Relaxed point defects in CoPAs (Pbca)

Each is one defect in a periodic cell, named by the atoms that it adds and removes. Nearby atoms may have rearranged, and its site needn't be the most stable one. Unless it was free, the lattice is the bulk crystal's, which may come from another functional.

One interstitial Co atom (As32Co33P32, charge +1, atomic moments summing to 1.9 μB), loosely relaxed in r2SCAN:
97
Lattice="0 -11.3963 0 0 -5.6982 10.403 -11.3609 -5.6982 0" pbc="T T T"
P -4.818 -12.708 0.723
P -9.35 -15.604 0.781
P -10.582 -12.751 0.774
P -9.324 -9.907 0.784
P -3.636 -9.9 0.783
P -10.576 -7.056 0.776
P -4.886 -7.068 0.788
P -3.645 -4.199 0.772
Co -11.344 -16.426 1.128
Co -8.573 -13.576 1.133
Co -11.336 -10.729 1.125
Co -5.652 -10.721 1.132
Co -8.563 -7.879 1.125
Co -2.873 -7.878 1.132
Co -5.677 -5.045 1.149
Co -2.855 -2.174 1.121
As -7.839 -11.37 1.835
As -2.157 -11.378 1.833
As -6.374 -8.533 1.829
As -0.69 -8.532 1.83
As -7.873 -5.694 1.837
As -2.166 -5.677 1.823
As -0.686 -2.835 1.829
As -6.439 -14.318 2.087
As -10.689 -17.083 3.379
As -9.21 -14.231 3.397
As -3.523 -14.229 3.376
As -10.686 -11.382 3.376
As -5.002 -11.379 3.379
As -9.215 -8.537 3.376
As -3.528 -8.536 3.38
As -5 -5.695 3.391
Co -8.502 -16.433 4.087
Co -5.712 -13.57 4.118
Co -0.036 -13.579 4.077
Co -8.501 -10.732 4.079
Co -2.813 -10.732 4.078
Co -5.72 -7.887 4.075
Co -0.037 -7.878 4.075
Co -2.818 -5.027 4.074
P -2.049 -12.754 4.431
P -6.484 -9.906 4.419
P -0.801 -9.904 4.429
P -7.738 -7.067 4.433
P -2.051 -7.052 4.424
P -0.802 -4.207 4.428
P -6.482 -15.639 4.486
P -7.735 -12.745 4.458
P -10.579 -18.583 5.971
P -9.327 -15.731 5.972
P -3.637 -15.733 5.975
P -10.579 -12.883 5.973
P -4.877 -12.891 6.001
P -9.328 -10.032 5.971
P -3.637 -10.04 5.966
P -4.894 -7.182 5.964
Co -8.565 -17.76 6.32
Co -11.338 -14.91 6.325
Co -5.654 -14.909 6.339
Co -8.564 -12.057 6.335
Co -2.876 -12.064 6.332
Co -11.339 -9.213 6.326
Co -5.656 -9.221 6.317
Co -2.875 -6.362 6.319
As -6.376 -17.113 7.018
As -7.847 -14.259 7.031
As -2.16 -14.259 7.03
As -6.372 -11.406 6.998
As -0.698 -11.409 7.022
As -7.847 -8.557 7.004
As -2.156 -8.559 7.014
As -0.694 -5.708 7.023
As -9.269 -17.057 8.531
As -4.92 -8.523 8.498
As -10.699 -19.962 8.572
As -3.513 -17.108 8.566
As -10.698 -14.258 8.579
As -5 -14.287 8.581
As -9.227 -11.437 8.561
As -3.525 -11.419 8.585
Co -5.704 -17.69 9.234
Co -8.522 -20.631 9.265
Co -8.518 -14.919 9.28
Co -2.817 -14.917 9.283
Co -5.705 -12.13 9.275
Co -0.047 -12.062 9.274
Co -2.802 -9.208 9.27
Co -0.035 -6.364 9.28
P -7.834 -18.52 9.599
P -6.499 -15.727 9.639
P -0.808 -15.74 9.633
P -7.748 -12.922 9.621
P -2.054 -12.891 9.636
P -6.631 -10.293 9.574
P -0.806 -10.04 9.634
P -2.039 -7.187 9.623
Co -6.325 -19.809 10.329

One interstitial Co atom (As32Co33P32, charge +3), relaxed in r2SCAN:
97
Lattice="0 -11.3963 0 0 -5.6982 10.403 -11.3609 -5.6982 0" pbc="T T T"
Co -10.723 -14.351 0.062
P -9.217 -15.679 0.802
P -4.884 -12.753 0.766
P -10.345 -12.454 0.785
P -9.298 -9.868 0.784
P -3.662 -9.911 0.781
P -10.555 -7.07 0.767
P -4.887 -7.06 0.771
P -3.643 -4.212 0.767
Co -8.548 -13.588 1.125
Co -11.341 -10.681 1.122
Co -5.657 -10.735 1.121
Co -8.537 -7.878 1.126
Co -2.888 -7.896 1.133
Co -5.656 -5.036 1.127
Co -2.875 -2.187 1.118
Co -11.346 -16.478 1.16
As -6.342 -14.226 1.842
As -7.815 -11.354 1.846
As -2.194 -11.397 1.84
As -6.354 -8.541 1.827
As -2.168 -5.685 1.821
As -0.694 -2.815 1.822
As -0.795 -8.629 1.901
As -7.785 -5.751 1.876
As -10.674 -17.08 3.383
As -9.193 -14.244 3.407
As -3.533 -14.242 3.374
As -10.674 -11.4 3.403
As -4.995 -11.394 3.383
As -9.205 -8.544 3.376
As -3.536 -8.542 3.392
As -4.995 -5.695 3.381
Co -8.486 -16.433 4.079
Co -5.714 -13.584 4.079
Co -0.038 -13.591 4.062
Co -8.486 -10.744 4.065
Co -2.813 -10.74 4.085
Co -5.713 -7.889 4.08
Co -0.036 -7.881 4.065
Co -2.812 -5.038 4.072
P -6.471 -15.612 4.436
P -7.716 -12.763 4.435
P -2.057 -12.767 4.431
P -6.471 -9.915 4.428
P -0.8 -9.919 4.44
P -7.723 -7.068 4.431
P -2.053 -7.061 4.438
P -0.813 -4.213 4.405
P -10.57 -18.544 5.903
P -9.314 -10.056 5.942
P -9.314 -15.724 5.968
P -3.644 -15.742 5.967
P -10.57 -12.889 5.978
P -4.886 -12.892 5.975
P -3.644 -10.047 5.978
P -4.888 -7.193 5.974
Co -8.553 -17.756 6.312
Co -11.336 -14.908 6.328
Co -5.653 -14.914 6.327
Co -8.553 -12.068 6.321
Co -2.872 -12.071 6.333
Co -11.332 -9.225 6.294
Co -5.655 -9.219 6.328
Co -2.877 -6.365 6.324
As -6.364 -17.107 7.02
As -7.834 -14.257 7.026
As -2.172 -14.265 7.023
As -6.365 -11.414 7.025
As -0.694 -11.402 7.014
As -7.843 -8.565 6.997
As -2.169 -8.56 7.023
As -0.691 -5.716 7.026
As -10.6 -19.832 8.291
As -9.167 -17.089 8.556
As -3.539 -17.118 8.563
As -10.682 -14.263 8.572
As -5.007 -14.265 8.569
As -9.209 -11.431 8.565
As -3.532 -11.418 8.578
As -5.005 -8.561 8.571
Co -8.5 -20.606 9.284
Co -5.712 -17.766 9.276
Co -8.493 -14.914 9.276
Co -2.835 -14.928 9.281
Co -5.719 -12.068 9.279
Co -0.009 -12.099 9.269
Co -2.822 -9.225 9.273
Co -0.041 -6.364 9.276
P -7.7 -18.581 9.608
P -6.477 -15.737 9.627
P -7.725 -12.891 9.622
P -2.063 -12.9 9.63
P -6.475 -10.047 9.622
P -0.809 -10.036 9.615
P -2.057 -7.203 9.617
P -0.915 -15.81 9.732

One interstitial Co atom (As32Co33P32, charge -1, atomic moments summing to 2 μB), loosely relaxed in r2SCAN:
97
Lattice="0 -11.3963 0 0 -5.6982 10.403 -11.3609 -5.6982 0" pbc="T T T"
Co -10.778 -14.395 0.032
P -9.228 -15.623 0.773
P -4.89 -12.758 0.773
P -10.468 -12.531 0.841
P -9.308 -9.872 0.784
P -3.649 -9.913 0.771
P -10.558 -7.064 0.767
P -4.889 -7.054 0.761
P -3.637 -4.207 0.767
Co -5.655 -10.73 1.125
Co -8.538 -7.869 1.128
Co -2.896 -7.89 1.129
Co -5.643 -5.036 1.133
Co -2.876 -2.179 1.124
Co -11.339 -16.498 1.171
Co -8.538 -13.516 1.169
Co -11.337 -10.649 1.176
As -6.371 -14.229 1.826
As -7.831 -11.354 1.846
As -2.17 -11.38 1.831
As -6.358 -8.531 1.82
As -2.161 -5.678 1.814
As -0.693 -2.808 1.837
As -0.757 -8.546 1.892
As -7.801 -5.709 1.857
As -10.673 -17.076 3.383
As -9.214 -14.231 3.401
As -3.53 -14.234 3.369
As -10.679 -11.38 3.422
As -4.998 -11.389 3.375
As -9.205 -8.532 3.375
As -3.536 -8.537 3.381
As -4.998 -5.685 3.377
Co -8.486 -16.43 4.083
Co -5.712 -13.584 4.075
Co -0.036 -13.58 4.066
Co -8.487 -10.737 4.078
Co -2.815 -10.734 4.08
Co -5.713 -7.886 4.075
Co -0.038 -7.876 4.096
Co -2.821 -5.037 4.065
P -6.474 -15.606 4.43
P -7.73 -12.766 4.432
P -2.052 -12.76 4.423
P -6.472 -9.915 4.431
P -0.794 -9.915 4.439
P -7.726 -7.059 4.43
P -2.056 -7.059 4.435
P -0.815 -4.207 4.4
P -10.567 -18.57 5.935
P -9.313 -15.736 5.974
P -3.64 -15.744 5.97
P -10.567 -12.897 5.99
P -4.89 -12.893 5.971
P -9.316 -10.055 5.951
P -3.634 -10.047 5.977
P -4.89 -7.195 5.97
Co -8.544 -17.763 6.32
Co -11.329 -14.915 6.332
Co -5.653 -14.92 6.328
Co -8.55 -12.072 6.326
Co -2.874 -12.073 6.32
Co -11.349 -9.247 6.28
Co -5.646 -9.22 6.321
Co -2.877 -6.371 6.323
As -6.364 -17.117 7.028
As -7.837 -14.266 7.031
As -2.162 -14.27 7.02
As -6.367 -11.417 7.023
As -0.689 -11.417 7.008
As -7.835 -8.572 7.004
As -2.157 -8.57 7.027
As -0.688 -5.724 7.027
As -10.565 -19.87 8.28
As -9.182 -17.117 8.582
As -3.536 -17.127 8.569
As -10.681 -14.279 8.584
As -5.008 -14.269 8.575
As -9.22 -11.427 8.561
As -3.522 -11.429 8.576
As -4.995 -8.574 8.573
Co -8.455 -20.632 9.222
Co -0.03 -12.068 9.227
Co -5.708 -17.773 9.272
Co -8.486 -14.915 9.281
Co -2.839 -14.933 9.273
Co -5.718 -12.07 9.267
Co -2.809 -9.231 9.273
Co -0.045 -6.388 9.27
P -7.707 -18.607 9.64
P -6.48 -15.747 9.63
P -7.734 -12.885 9.619
P -2.04 -12.909 9.627
P -0.789 -10.056 9.644
P -6.471 -10.044 9.629
P -2.055 -7.202 9.624
P -0.865 -15.783 9.659

One interstitial Co atom (As32Co33P32, charge -3), loosely relaxed in r2SCAN:
97
Lattice="0 -11.3963 0 0 -5.6982 10.403 -11.3609 -5.6982 0" pbc="T T T"
P -9.566 -15.278 0.563
P -4.852 -7.106 0.73
Co -7.549 -15.396 0.813
P -10.591 -12.715 0.825
P -4.863 -12.735 0.766
P -9.324 -9.889 0.773
P -3.629 -9.917 0.765
P -10.539 -7.01 0.772
P -3.641 -4.217 0.78
Co -11.346 -10.689 1.131
Co -5.642 -10.718 1.127
Co -0.003 -10.688 1.1
Co -8.542 -7.884 1.122
Co -2.856 -7.905 1.128
Co -2.862 -2.184 1.129
Co -5.507 -5.189 1.199
Co -8.63 -13.35 1.303
As -2.15 -11.379 1.826
As -6.337 -8.542 1.817
As -2.148 -5.672 1.821
As -0.668 -2.801 1.821
As -7.832 -11.302 1.872
As -0.705 -8.506 1.862
As -7.74 -5.825 1.931
As -6.376 -14.017 1.952
As -10.651 -17.056 3.349
As -9.22 -14.199 3.441
As -3.516 -14.236 3.381
As -10.674 -11.374 3.384
As -4.982 -11.376 3.382
As -9.194 -8.532 3.375
As -3.517 -8.53 3.371
As -4.984 -5.686 3.392
Co -8.491 -16.413 4.107
Co -5.699 -13.575 4.109
Co -0.022 -13.563 4.063
Co -8.479 -10.728 4.077
Co -2.795 -10.73 4.08
Co -5.694 -7.894 4.077
Co -0.045 -7.874 4.115
Co -2.801 -5.031 4.084
P -2.036 -12.753 4.428
P -6.463 -9.913 4.419
P -0.783 -9.905 4.431
P -2.054 -7.054 4.442
P -7.71 -7.045 4.415
P -0.788 -4.199 4.417
P -6.471 -15.611 4.451
P -7.734 -12.76 4.459
P -9.316 -10.041 5.948
P -10.562 -18.59 5.969
P -9.312 -15.75 5.991
P -3.633 -15.743 5.974
P -10.569 -12.888 5.991
P -4.871 -12.897 5.985
P -3.622 -10.046 5.972
P -4.891 -7.202 5.977
Co -8.552 -17.774 6.326
Co -11.329 -14.92 6.34
Co -5.643 -14.928 6.336
Co -8.557 -12.072 6.322
Co -2.858 -12.069 6.332
Co -11.341 -9.217 6.308
Co -5.637 -9.231 6.3
Co -2.878 -6.371 6.333
As -7.828 -8.581 6.942
As -6.375 -17.134 7.041
As -7.836 -14.276 7.034
As -2.156 -14.267 7.02
As -6.364 -11.43 6.999
As -0.672 -11.42 7.039
As -2.154 -8.569 7.032
As -0.688 -5.712 7.026
As -10.685 -19.957 8.542
As -9.205 -11.448 8.524
As -9.183 -17.159 8.598
As -3.535 -17.136 8.58
As -10.67 -14.277 8.583
As -5.001 -14.309 8.565
As -3.521 -11.433 8.581
As -5.006 -8.584 8.574
Co -8.517 -9.267 9.016
Co -5.693 -12.133 9.215
Co -5.724 -17.805 9.284
Co -8.491 -14.934 9.278
Co -2.814 -14.936 9.258
Co -0.033 -12.075 9.285
Co -2.806 -9.226 9.274
Co -0.03 -6.381 9.272
P -6.469 -10.124 9.54
P -6.481 -15.774 9.633
P -0.817 -15.753 9.583
P -7.723 -12.904 9.615
P -2.043 -12.907 9.636
P -0.795 -10.044 9.633
P -2.048 -7.202 9.633
P -7.781 -18.684 9.693

One interstitial Co atom (As32Co33P32, charge +2, atomic moments summing to 2.8 μB), loosely relaxed in r2SCAN:
97
Lattice="0 -11.3963 0 0 -5.6982 10.403 -11.3609 -5.6982 0" pbc="T T T"
Co -10.775 -14.416 0.098
P -9.184 -15.67 0.811
P -4.884 -12.754 0.766
P -10.41 -12.499 0.82
P -9.305 -9.874 0.782
P -3.636 -9.9 0.769
P -10.564 -7.074 0.766
P -4.882 -7.059 0.768
P -3.642 -4.211 0.767
Co -8.536 -13.567 1.131
Co -11.347 -10.672 1.129
Co -5.645 -10.731 1.12
Co -8.539 -7.876 1.124
Co -2.877 -7.882 1.131
Co -5.65 -5.038 1.125
Co -2.877 -2.185 1.117
Co -11.351 -16.481 1.156
As -6.349 -14.229 1.832
As -7.821 -11.356 1.841
As -2.177 -11.399 1.837
As -6.353 -8.541 1.824
As -2.167 -5.675 1.82
As -0.697 -2.818 1.824
As -7.779 -5.752 1.879
As -0.777 -8.551 1.961
As -10.685 -17.082 3.383
As -9.2 -14.239 3.404
As -3.533 -14.239 3.372
As -10.678 -11.391 3.409
As -4.996 -11.391 3.381
As -9.206 -8.54 3.374
As -3.536 -8.539 3.391
As -4.994 -5.69 3.38
Co -8.488 -16.434 4.081
Co -5.713 -13.583 4.076
Co -0.039 -13.585 4.061
Co -8.485 -10.74 4.067
Co -2.815 -10.736 4.081
Co -5.716 -7.885 4.076
Co -0.034 -7.878 4.094
Co -2.815 -5.036 4.07
P -6.474 -15.607 4.434
P -7.72 -12.763 4.434
P -2.057 -12.764 4.426
P -6.472 -9.913 4.429
P -0.8 -9.922 4.448
P -7.726 -7.066 4.433
P -2.056 -7.058 4.443
P -0.816 -4.207 4.402
P -10.571 -18.554 5.915
P -9.316 -10.051 5.944
P -9.311 -15.73 5.972
P -3.645 -15.743 5.969
P -10.562 -12.894 5.989
P -4.887 -12.889 5.972
P -3.641 -10.044 5.976
P -4.891 -7.193 5.972
Co -8.553 -17.761 6.316
Co -11.332 -14.912 6.328
Co -5.652 -14.914 6.325
Co -8.551 -12.066 6.325
Co -2.872 -12.068 6.325
Co -11.338 -9.227 6.283
Co -5.654 -9.218 6.327
Co -2.88 -6.367 6.325
As -6.365 -17.107 7.02
As -7.832 -14.259 7.027
As -2.17 -14.262 7.014
As -6.365 -11.412 7.022
As -0.691 -11.406 7.014
As -7.842 -8.562 7.002
As -2.165 -8.563 7.024
As -0.69 -5.722 7.013
As -10.615 -19.875 8.315
As -9.179 -17.101 8.565
As -3.538 -17.119 8.562
As -10.681 -14.273 8.572
As -5.005 -14.261 8.572
As -9.211 -11.431 8.567
As -3.527 -11.419 8.571
As -5.002 -8.564 8.571
Co -8.494 -20.608 9.275
Co -5.709 -17.764 9.272
Co -8.493 -14.915 9.279
Co -2.827 -14.921 9.269
Co -5.714 -12.068 9.278
Co -0.014 -12.064 9.26
Co -2.821 -9.227 9.271
Co -0.044 -6.389 9.271
P -7.699 -18.585 9.616
P -0.885 -15.827 9.623
P -6.475 -15.739 9.625
P -7.727 -12.89 9.621
P -2.049 -12.893 9.624
P -6.471 -10.046 9.622
P -0.809 -10.036 9.616
P -2.063 -7.207 9.616

One interstitial Co atom (As32Co33P32, charge -2, atomic moments summing to 1 μB), loosely relaxed in r2SCAN:
97
Lattice="0 -11.3963 0 0 -5.6982 10.403 -11.3609 -5.6982 0" pbc="T T T"
P -9.557 -15.306 0.57
P -4.85 -7.108 0.734
Co -7.541 -15.471 0.805
P -10.582 -12.716 0.818
P -4.87 -12.737 0.762
P -9.326 -9.892 0.775
P -3.63 -9.916 0.765
P -10.546 -7.014 0.773
P -3.624 -4.223 0.775
Co -11.357 -16.384 1.105
Co -11.343 -10.695 1.132
Co -5.644 -10.721 1.122
Co -8.547 -7.884 1.125
Co -2.855 -7.905 1.123
Co -2.871 -2.187 1.129
Co -5.518 -5.177 1.186
Co -8.608 -13.394 1.281
As -2.149 -11.38 1.823
As -6.34 -8.546 1.818
As -2.144 -5.678 1.825
As -0.671 -2.806 1.822
As -6.387 -14.026 1.941
As -7.837 -11.314 1.866
As -0.701 -8.503 1.86
As -7.748 -5.862 1.995
As -10.658 -17.06 3.358
As -9.222 -14.208 3.443
As -3.518 -14.237 3.383
As -10.674 -11.376 3.386
As -4.984 -11.377 3.379
As -9.197 -8.54 3.379
As -3.515 -8.534 3.371
As -4.985 -5.69 3.395
Co -8.493 -16.414 4.122
Co -5.704 -13.574 4.105
Co -0.021 -13.569 4.067
Co -8.482 -10.733 4.076
Co -2.797 -10.731 4.076
Co -5.694 -7.895 4.076
Co -0.045 -7.873 4.11
Co -2.805 -5.031 4.084
P -2.036 -12.754 4.426
P -6.465 -9.915 4.417
P -0.786 -9.904 4.432
P -7.712 -7.054 4.426
P -2.054 -7.054 4.44
P -0.791 -4.203 4.42
P -6.473 -15.609 4.455
P -7.737 -12.763 4.458
P -10.562 -18.589 5.972
P -9.315 -15.745 6
P -3.634 -15.741 5.976
P -10.571 -12.887 5.989
P -4.872 -12.893 5.985
P -9.317 -10.042 5.951
P -3.621 -10.045 5.968
P -4.89 -7.198 5.974
Co -8.552 -17.769 6.33
Co -11.331 -14.916 6.34
Co -5.645 -14.921 6.337
Co -8.558 -12.071 6.324
Co -2.858 -12.069 6.328
Co -11.34 -9.217 6.311
Co -5.637 -9.229 6.297
Co -2.877 -6.369 6.332
As -7.829 -8.577 6.945
As -6.373 -17.126 7.039
As -7.838 -14.27 7.038
As -2.155 -14.265 7.02
As -6.367 -11.425 6.997
As -0.673 -11.418 7.036
As -2.153 -8.566 7.03
As -0.688 -5.711 7.026
As -10.684 -19.956 8.543
As -9.208 -11.444 8.526
As -9.189 -17.145 8.594
As -3.534 -17.129 8.578
As -10.673 -14.271 8.584
As -5.001 -14.296 8.568
As -3.516 -11.429 8.577
As -4.987 -8.558 8.554
Co -8.51 -9.261 9.032
Co -5.691 -12.115 9.229
Co -5.728 -17.796 9.282
Co -8.493 -14.927 9.281
Co -2.814 -14.932 9.262
Co -0.032 -12.073 9.286
Co -2.805 -9.221 9.273
Co -0.032 -6.378 9.274
P -6.443 -10.087 9.501
P -6.484 -15.763 9.631
P -0.816 -15.75 9.586
P -7.725 -12.898 9.618
P -2.041 -12.903 9.634
P -0.794 -10.043 9.633
P -2.047 -7.198 9.633
P -7.783 -18.657 9.675

One interstitial As atom (As33Co32P32, charge +1), loosely relaxed in r2SCAN:
97
Lattice="0 -11.3963 0 0 -5.6982 10.403 -11.3609 -5.6982 0" pbc="T T T"
P -9.298 -15.62 0.739
P -10.539 -12.761 0.732
P -3.623 -9.896 0.74
P -4.882 -12.763 0.754
P -10.561 -7.094 0.802
P -4.871 -7.054 0.753
P -3.636 -4.212 0.771
P -9.229 -9.95 0.871
Co -11.325 -16.43 1.073
Co -8.528 -13.592 1.09
Co -5.621 -10.732 1.106
Co -2.859 -7.875 1.082
Co -5.64 -5.032 1.111
Co -2.871 -2.184 1.118
Co -11.313 -10.757 1.152
Co -8.495 -7.887 1.158
As -0.677 -8.534 1.74
As -6.351 -14.245 1.808
As -7.773 -11.438 1.841
As -2.149 -11.377 1.779
As -6.334 -8.537 1.819
As -7.817 -5.685 1.812
As -2.155 -5.696 1.816
As -0.689 -2.847 1.858
As -10.66 -17.09 3.327
As -9.189 -14.249 3.313
As -10.671 -11.362 3.331
As -4.994 -11.398 3.343
As -3.527 -8.534 3.338
As -3.52 -14.233 3.361
As -9.188 -8.519 3.389
As -4.991 -5.68 3.358
Co -0.065 -7.897 3.922
Co -2.82 -10.751 4.005
Co -8.474 -16.424 4.054
Co -5.703 -13.58 4.05
Co -0.02 -13.562 4.068
Co -8.469 -10.723 4.068
Co -5.703 -7.878 4.053
Co -2.805 -5.025 4.054
P -0.83 -9.93 4.281
P -6.469 -15.6 4.411
P -7.703 -12.752 4.398
P -2.035 -12.756 4.404
P -6.462 -9.905 4.395
P -2.054 -7.062 4.384
P -7.709 -7.044 4.422
P -0.781 -4.187 4.395
As -10.435 -12.868 5.765
P -9.309 -15.727 5.948
P -3.646 -15.707 5.936
P -4.887 -12.883 5.948
P -3.725 -10.124 5.867
P -9.269 -9.994 5.949
P -4.909 -7.175 5.94
P -10.556 -18.538 5.958
Co -0.005 -9.324 6.101
Co -8.533 -17.744 6.316
Co -5.653 -14.901 6.309
Co -2.873 -12.062 6.288
Co -8.456 -12.025 6.32
Co -11.293 -9.164 6.3
Co -5.649 -9.214 6.289
Co -2.918 -6.342 6.292
As -6.362 -17.092 7.01
As -7.834 -14.258 7.047
As -2.161 -14.22 6.999
As -6.333 -11.401 7.029
As -0.685 -11.367 6.991
As -2.307 -8.561 6.99
As -7.809 -8.534 7.014
As -0.834 -5.476 7.015
P -0.255 -7.751 7.578
As -10.654 -19.93 8.548
As -3.544 -17.086 8.546
As -9.167 -11.391 8.545
As -3.521 -11.403 8.547
As -9.177 -17.098 8.559
As -4.994 -14.244 8.55
As -4.99 -8.546 8.558
Co -2.813 -14.893 9.242
Co -0.059 -6.332 9.211
Co -8.471 -20.608 9.254
Co -5.702 -17.761 9.255
Co -8.41 -14.935 9.344
As -10.54 -14.303 9.269
Co -5.694 -12.055 9.266
Co -0.013 -12.034 9.257
Co -2.819 -9.213 9.272
P -7.712 -18.583 9.606
P -6.427 -15.742 9.629
P -0.795 -15.705 9.586
P -7.697 -12.877 9.641
P -2.039 -12.873 9.589
P -6.456 -10.031 9.614
P -0.862 -10.091 9.694
P -2.11 -7.157 9.656

One interstitial As atom (As33Co32P32, charge +3), loosely relaxed in r2SCAN:
97
Lattice="0 -11.3963 0 0 -5.6982 10.403 -11.3609 -5.6982 0" pbc="T T T"
P -10.132 -14.931 0.354
P -4.812 -12.713 0.722
P -10.614 -12.775 0.779
P -9.324 -9.926 0.765
P -3.626 -9.903 0.766
P -4.858 -7.078 0.763
P -10.528 -7.023 0.783
P -3.609 -4.196 0.757
As -7.978 -15.717 0.916
Co -8.506 -13.55 1.146
Co -11.334 -10.718 1.122
Co -5.629 -10.746 1.112
Co -0.056 -10.725 1.131
Co -8.534 -7.938 1.137
Co -2.866 -7.88 1.127
Co -5.609 -5.027 1.11
Co -2.849 -2.172 1.113
As -7.824 -11.367 1.836
As -2.172 -11.381 1.844
As -6.312 -8.614 1.813
As -2.147 -5.674 1.822
As -0.657 -2.817 1.813
As -6.204 -14.15 1.904
As -0.762 -8.497 1.958
As -7.575 -6.17 2.229
As -10.661 -17.08 3.355
As -9.202 -14.235 3.428
As -3.488 -14.234 3.381
As -10.673 -11.39 3.386
As -4.979 -11.388 3.383
As -9.216 -8.583 3.391
As -3.515 -8.537 3.39
As -4.956 -5.681 3.392
Co -8.487 -16.433 4.124
Co -5.695 -13.58 4.097
Co -0.019 -13.577 4.056
Co -8.48 -10.752 4.081
Co -2.803 -10.731 4.08
Co -5.708 -7.887 4.081
Co -0.031 -7.88 4.114
Co -2.795 -5.031 4.068
P -7.715 -12.767 4.448
P -2.024 -12.749 4.43
P -6.466 -9.922 4.428
P -0.781 -9.92 4.442
P -2.039 -7.052 4.446
P -0.79 -4.21 4.407
P -6.466 -15.615 4.468
P -7.741 -7.136 4.542
P -10.575 -18.57 5.946
P -9.318 -15.731 6.001
P -3.623 -15.732 5.968
P -10.558 -12.886 5.995
P -4.859 -12.892 5.985
P -9.318 -10.054 5.966
P -3.622 -10.036 5.972
P -4.876 -7.181 5.968
Co -11.324 -14.91 6.338
Co -5.636 -14.91 6.335
Co -8.546 -12.066 6.339
Co -2.861 -12.06 6.325
Co -11.321 -9.226 6.281
Co -5.637 -9.214 6.322
Co -2.866 -6.356 6.323
Co -8.552 -17.758 6.355
As -6.353 -17.099 7.03
As -7.828 -14.262 7.036
As -2.151 -14.25 7.004
As -6.359 -11.418 6.998
As -0.683 -11.401 7.018
As -7.833 -8.566 7.005
As -2.141 -8.556 7.017
As -0.681 -5.705 7.007
As -10.739 -19.903 8.455
As -4.932 -8.503 8.525
As -9.209 -17.101 8.583
As -3.504 -17.099 8.561
As -10.672 -14.259 8.588
As -4.986 -14.266 8.571
As -9.192 -11.445 8.56
As -3.501 -11.415 8.57
Co -8.46 -20.602 9.248
Co -0.03 -12.062 9.24
Co -5.688 -17.757 9.261
Co -8.483 -14.918 9.282
Co -2.813 -14.909 9.267
Co -5.688 -12.084 9.28
Co -2.798 -9.207 9.265
Co -0.018 -6.357 9.283
P -6.357 -10.065 9.462
P -7.696 -18.542 9.611
P -0.859 -15.784 9.569
P -6.467 -15.738 9.616
P -7.715 -12.905 9.635
P -2.038 -12.886 9.624
P -0.789 -10.041 9.629
P -2.026 -7.188 9.618

One interstitial As atom (As33Co32P32, charge +5), loosely relaxed in r2SCAN:
97
Lattice="0 -11.3963 0 0 -5.6982 10.403 -11.3609 -5.6982 0" pbc="T T T"
P -9.314 -15.689 0.66
P -10.569 -12.762 0.717
P -4.893 -12.772 0.757
P -9.321 -9.921 0.755
P -3.641 -9.905 0.766
P -10.575 -7.076 0.769
P -4.888 -7.055 0.78
P -3.654 -4.204 0.758
Co -11.342 -16.441 1.113
Co -8.56 -13.588 1.079
Co -11.342 -10.727 1.09
Co -5.657 -10.738 1.119
Co -8.559 -7.903 1.119
Co -2.879 -7.879 1.123
Co -5.662 -5.032 1.121
Co -2.878 -2.187 1.117
As -6.366 -14.233 1.84
As -7.851 -11.399 1.787
As -2.166 -11.393 1.806
As -6.37 -8.538 1.805
As -0.71 -8.53 1.779
As -7.827 -5.735 1.799
As -2.192 -5.689 1.807
As -0.701 -2.84 1.808
As -9.372 -14.695 2.988
As -10.862 -11.263 3.266
As -4.921 -11.336 3.283
As -10.738 -17.154 3.374
As -3.498 -14.233 3.353
As -9.216 -8.519 3.363
As -3.519 -8.527 3.369
As -5.011 -5.665 3.372
Co -8.503 -16.474 4.063
Co -5.625 -13.592 4.077
Co -0.041 -13.596 4.083
Co -8.496 -10.718 4.083
Co -2.81 -10.733 4.076
Co -5.703 -7.864 4.066
Co -0.064 -7.898 4.067
Co -2.828 -5.023 4.082
As -9.233 -12.837 4.328
P -6.495 -15.588 4.425
P -2.043 -12.754 4.429
P -6.428 -9.868 4.395
P -0.816 -9.937 4.445
P -7.717 -7.071 4.429
P -2.064 -7.045 4.436
P -0.879 -4.152 4.487
P -7.006 -12.223 4.794
P -10.567 -18.587 5.983
P -9.321 -15.757 5.973
P -3.647 -15.743 5.984
P -4.803 -12.954 6.033
P -9.343 -9.992 6.006
P -3.629 -10.036 5.971
P -4.879 -7.182 5.975
P -10.691 -12.931 6.223
Co -8.551 -17.767 6.32
Co -11.349 -14.942 6.324
Co -5.655 -14.914 6.327
Co -2.86 -12.064 6.332
Co -11.35 -9.21 6.342
Co -5.651 -9.211 6.318
Co -2.877 -6.361 6.333
Co -8.564 -12.059 6.357
As -6.367 -17.113 7.023
As -2.176 -14.253 7.047
As -0.691 -11.422 7.027
As -7.83 -8.554 7.024
As -2.174 -8.566 7.03
As -7.838 -14.3 7.055
As -6.281 -11.36 7.067
As -0.757 -5.639 7.083
As -10.691 -19.948 8.573
As -9.213 -17.115 8.564
As -3.54 -17.109 8.587
As -10.674 -14.272 8.627
As -4.997 -14.264 8.605
As -9.204 -11.412 8.603
As -3.523 -11.403 8.585
As -4.996 -8.552 8.578
Co -8.488 -20.609 9.252
Co -5.718 -17.765 9.273
Co -8.491 -14.923 9.271
Co -2.821 -14.911 9.282
Co -5.72 -12.076 9.285
Co -0.045 -12.062 9.26
Co -2.822 -9.212 9.27
Co -0.041 -6.368 9.277
P -7.725 -18.582 9.601
P -6.485 -15.748 9.62
P -0.81 -15.733 9.63
P -7.723 -12.909 9.633
P -2.056 -12.886 9.626
P -6.471 -10.02 9.646
P -0.83 -10.048 9.61
P -2.056 -7.19 9.627
